Relaxed structures from a DFT study of cyclo[CH2CH2CH2CHCH2CH2CHCH] adsorbed on Al/Ir-terminated IrAl(110)

They can include metastable forms and reference structures, such as a clean host or a free molecule. Learned potentials proposed many of the starting structures, and made any amorphous part.

A slab (Al32C8H13Ir32), relaxed in rev-vdW-DF2 with the first 32 atoms held:
85
Lattice="10.4141 0 0 -3.4714 9.8185 0 0 0 25" pbc="T T F"
Ir 0.868 1.227 6
Al 3.471 1.227 6
Ir 6.075 1.227 6
Al 8.678 1.227 6
Al 0 3.682 6
Ir 2.603 3.682 6
Al 5.207 3.682 6
Ir 7.81 3.682 6
Ir -0.868 6.136 6
Al 1.736 6.136 6
Ir 4.339 6.136 6
Al 6.943 6.136 6
Al -1.736 8.591 6
Ir 0.868 8.591 6
Al 3.471 8.591 6
Ir 6.075 8.591 6
Al 0 0 8.126
Ir 2.603 0 8.126
Al 5.207 0 8.126
Ir 7.81 0 8.126
Ir -0.868 2.455 8.126
Al 1.736 2.455 8.126
Ir 4.339 2.455 8.126
Al 6.943 2.455 8.126
Al -1.736 4.909 8.126
Ir 0.868 4.909 8.126
Al 3.471 4.909 8.126
Ir 6.075 4.909 8.126
Ir -2.603 7.364 8.126
Al 0 7.364 8.126
Ir 2.603 7.364 8.126
Al 5.207 7.364 8.126
Ir 0.835 1.249 10.208
Ir 6.114 1.197 10.229
Ir 2.601 3.686 10.188
Ir 7.846 3.659 10.207
Ir -0.864 6.133 10.195
Al 1.732 6.131 10.246
Ir 4.337 6.138 10.188
Ir 0.87 8.588 10.19
Ir 6.033 8.622 10.229
Al 3.468 1.228 10.253
Al 0 3.687 10.322
Al 5.212 3.681 10.269
Al 6.949 6.136 10.254
Al -1.738 8.59 10.274
Al 3.47 8.589 10.323
Al 8.674 1.228 10.361
Ir 2.604 0.023 12.263
Ir 4.34 2.436 12.258
Ir 6.096 4.926 12.258
Ir 0.904 4.955 12.285
Ir 2.561 7.299 12.268
Ir 7.79 7.356 12.268
Al 1.756 2.491 12.446
Al 6.941 2.476 12.422
Al 5.19 7.324 12.442
Al -3.453 9.805 12.423
Al 1.699 9.793 12.443
Ir 9.54 2.457 12.475
Al -1.708 4.928 12.495
Al 3.503 4.886 12.543
Al -0.035 7.382 12.544
Ir 4.308 9.79 12.527
H 6.866 3.07 14.459
C 6.998 0.035 14.62
H 0.76 0.616 14.573
C 4.801 9.187 14.612
C -0.596 2.313 14.653
H 4.69 8.091 14.683
H 2.696 9.13 14.655
H 0.249 3.009 14.778
C -0.071 0.985 15.212
C 7.239 2.609 15.401
C 6.66 1.203 15.537
H 5.564 1.327 15.493
H 8.8 4.024 15.457
C 5.935 9.631 15.526
C 8.725 2.924 15.55
H 6.582 8.753 15.692
H 0.439 1.213 16.172
H 6.713 3.222 16.157
H 8.924 0.012 16.503
H 6.872 0.837 16.564
H 9.013 2.698 16.6

A slab (Al32C8H13Ir32), relaxed in rev-vdW-DF2 with the first 32 atoms held:
85
Lattice="10.4141 0 0 -3.4714 9.8185 0 0 0 25" pbc="T T F"
Ir 0.868 1.227 6
Al 3.471 1.227 6
Ir 6.075 1.227 6
Al 8.678 1.227 6
Al 0 3.682 6
Ir 2.603 3.682 6
Al 5.207 3.682 6
Ir 7.81 3.682 6
Ir -0.868 6.136 6
Al 1.736 6.136 6
Ir 4.339 6.136 6
Al 6.943 6.136 6
Al -1.736 8.591 6
Ir 0.868 8.591 6
Al 3.471 8.591 6
Ir 6.075 8.591 6
Al 0 0 8.126
Ir 2.603 0 8.126
Al 5.207 0 8.126
Ir 7.81 0 8.126
Ir -0.868 2.455 8.126
Al 1.736 2.455 8.126
Ir 4.339 2.455 8.126
Al 6.943 2.455 8.126
Al -1.736 4.909 8.126
Ir 0.868 4.909 8.126
Al 3.471 4.909 8.126
Ir 6.075 4.909 8.126
Ir -2.603 7.364 8.126
Al 0 7.364 8.126
Ir 2.603 7.364 8.126
Al 5.207 7.364 8.126
Ir 0.902 1.203 10.204
Ir 6.035 1.256 10.228
Ir 2.642 3.652 10.227
Ir 7.809 3.686 10.191
Ir -0.872 6.139 10.192
Ir 4.34 6.136 10.19
Al 6.944 6.14 10.25
Ir 0.834 8.614 10.204
Ir 6.077 8.588 10.191
Al 8.681 1.227 10.258
Al 0.002 3.68 10.271
Al 5.207 3.685 10.323
Al 1.732 6.138 10.259
Al -1.738 8.587 10.322
Al 3.467 8.593 10.271
Al 3.475 1.229 10.359
Ir 7.808 0.015 12.265
Ir 9.548 2.438 12.268
Ir 0.881 4.912 12.268
Ir 6.112 4.97 12.275
Ir 7.774 7.318 12.284
Ir 2.584 7.36 12.267
Al 1.712 2.457 12.42
Al 6.976 2.484 12.432
Al 3.486 4.953 12.437
Al 1.739 9.793 12.429
Ir 4.357 2.475 12.518
Al -1.708 4.893 12.549
Al -0.023 7.338 12.473
Al 5.179 7.386 12.544
Ir -0.863 9.81 12.476
Al 6.926 9.795 12.456
C 3.774 2.962 14.623
C 5.08 2.374 14.653
H 5.854 3.155 14.685
H 3.83 4.061 14.709
H -1.778 8.959 14.738
C -1 9.735 14.669
H 6.15 0.476 14.786
H 0.823 1.258 14.949
H 0.803 8.48 14.91
H 1.729 3.27 15.016
C 2.5 2.547 15.35
C 1.845 1.136 15.351
C 5.552 1.152 15.43
C 0.175 9.169 15.501
H 6.302 1.55 16.139
C 4.559 0.326 16.245
H -0.29 8.535 16.283
H 1.697 0.858 16.415
H 2.687 2.836 16.402
H 3.963 0.989 16.893
H 1.697 9.537 16.937

A slab (Al32C8H13Ir32), relaxed in rev-vdW-DF2 with the first 32 atoms held:
85
Lattice="10.4141 0 0 -3.4714 9.8185 0 0 0 25" pbc="T T F"
Ir 0.868 1.227 6
Al 3.471 1.227 6
Ir 6.075 1.227 6
Al 8.678 1.227 6
Al 0 3.682 6
Ir 2.603 3.682 6
Al 5.207 3.682 6
Ir 7.81 3.682 6
Ir -0.868 6.136 6
Al 1.736 6.136 6
Ir 4.339 6.136 6
Al 6.943 6.136 6
Al -1.736 8.591 6
Ir 0.868 8.591 6
Al 3.471 8.591 6
Ir 6.075 8.591 6
Al 0 0 8.126
Ir 2.603 0 8.126
Al 5.207 0 8.126
Ir 7.81 0 8.126
Ir -0.868 2.455 8.126
Al 1.736 2.455 8.126
Ir 4.339 2.455 8.126
Al 6.943 2.455 8.126
Al -1.736 4.909 8.126
Ir 0.868 4.909 8.126
Al 3.471 4.909 8.126
Ir 6.075 4.909 8.126
Ir -2.603 7.364 8.126
Al 0 7.364 8.126
Ir 2.603 7.364 8.126
Al 5.207 7.364 8.126
Ir 6.074 1.222 10.213
Ir 0.829 1.263 10.211
Ir 2.614 3.676 10.207
Ir 7.806 3.69 10.207
Ir -0.868 6.143 10.193
Ir 4.378 6.111 10.218
Ir 0.864 8.581 10.185
Ir 6.031 8.612 10.223
Al 3.449 1.213 10.261
Al 8.673 1.241 10.283
Al 0.011 3.706 10.296
Al 5.212 3.683 10.289
Al 1.748 6.137 10.263
Al 6.941 6.143 10.311
Al -1.746 8.602 10.258
Al 3.464 8.582 10.301
Ir 4.306 2.438 12.276
Ir 0.899 4.955 12.292
Ir 2.59 7.331 12.288
Ir -2.585 7.4 12.275
Ir -0.887 9.81 12.27
Ir 7.827 0.076 12.359
Al 6.924 2.477 12.415
Ir 9.531 2.452 12.368
Al -1.7 4.937 12.41
Ir 6.087 4.866 12.43
Al 1.687 9.743 12.409
Al 1.718 2.465 12.5
Al 3.481 4.915 12.516
Al 5.196 7.373 12.462
Al -3.435 9.801 12.455
Al -0.003 7.383 12.573
H 4.757 2.305 14.204
C 7.576 1.308 14.361
C 8.715 2.274 14.441
H 7.994 0.269 14.465
H -1.878 5.387 14.543
C 6.449 4.747 14.629
H 9.631 1.7 14.679
H 6.131 5.785 14.811
C 5.262 2.409 15.227
C 7.892 4.725 15.164
H 5.888 0.377 15.254
C 6.378 1.366 15.316
C 8.639 3.417 15.443
H 4.504 4.364 15.45
C 5.503 3.893 15.485
H -0.735 3.706 15.675
H 4.461 2.077 15.911
H 7.884 5.264 16.135
H 6.795 1.423 16.344
H 8.233 2.989 16.382
H 5.842 3.987 16.54

A slab (Al32C8H13Ir32), relaxed in rev-vdW-DF2 with the first 32 atoms held:
85
Lattice="10.4141 0 0 -3.4714 9.8185 0 0 0 25" pbc="T T F"
Ir 0.868 1.227 6
Al 3.471 1.227 6
Ir 6.075 1.227 6
Al 8.678 1.227 6
Al 0 3.682 6
Ir 2.603 3.682 6
Al 5.207 3.682 6
Ir 7.81 3.682 6
Ir -0.868 6.136 6
Al 1.736 6.136 6
Ir 4.339 6.136 6
Al 6.943 6.136 6
Al -1.736 8.591 6
Ir 0.868 8.591 6
Al 3.471 8.591 6
Ir 6.075 8.591 6
Al 0 0 8.126
Ir 2.603 0 8.126
Al 5.207 0 8.126
Ir 7.81 0 8.126
Ir -0.868 2.455 8.126
Al 1.736 2.455 8.126
Ir 4.339 2.455 8.126
Al 6.943 2.455 8.126
Al -1.736 4.909 8.126
Ir 0.868 4.909 8.126
Al 3.471 4.909 8.126
Ir 6.075 4.909 8.126
Ir -2.603 7.364 8.126
Al 0 7.364 8.126
Ir 2.603 7.364 8.126
Al 5.207 7.364 8.126
Ir 0.878 1.213 10.207
Al 0.007 3.686 10.25
Ir 2.609 3.676 10.188
Ir 7.816 3.691 10.187
Ir -0.883 6.134 10.184
Ir 4.327 6.151 10.197
Ir 0.863 8.596 10.238
Ir 6.023 8.628 10.241
Al 3.483 1.223 10.257
Ir 6.098 1.208 10.252
Al 8.677 1.235 10.307
Al 5.22 3.71 10.255
Al 1.72 6.122 10.254
Al 6.936 6.151 10.263
Al -1.749 8.585 10.29
Al 3.462 8.608 10.301
Ir 4.307 2.525 12.239
Ir 2.563 0.075 12.302
Ir -0.832 2.51 12.263
Ir 0.843 4.894 12.269
Ir 6.091 4.945 12.284
Ir 2.6 7.305 12.269
Ir 7.774 7.351 12.287
Al 6.961 2.539 12.382
Al -0.072 7.297 12.4
Al 0.009 0.014 12.454
Ir 7.76 0.04 12.515
Al 1.719 2.504 12.524
Al 3.463 4.904 12.497
Al 5.205 7.362 12.473
Al 1.717 9.749 12.526
Al -1.742 4.926 12.601
H 2.512 7.361 14.211
H 4.635 2.184 14.262
C 4.403 0.012 14.45
H 3.275 0.103 14.418
C 7.512 0.989 14.587
H 8.31 1.744 14.586
C 4.562 9.473 14.691
H 5.646 9.437 14.869
C 4.864 1.36 15.008
C 2.498 7.832 15.252
H 0.385 7.911 15.258
C 6.33 1.483 15.427
C 1.205 8.643 15.382
H 4.573 7.529 15.548
C 3.89 8.397 15.532
H 6.508 2.554 15.63
H 4.251 1.647 15.888
H 2.386 6.938 15.893
H 6.434 0.974 16.404
H 1.12 8.992 16.434
H 3.895 8.783 16.574
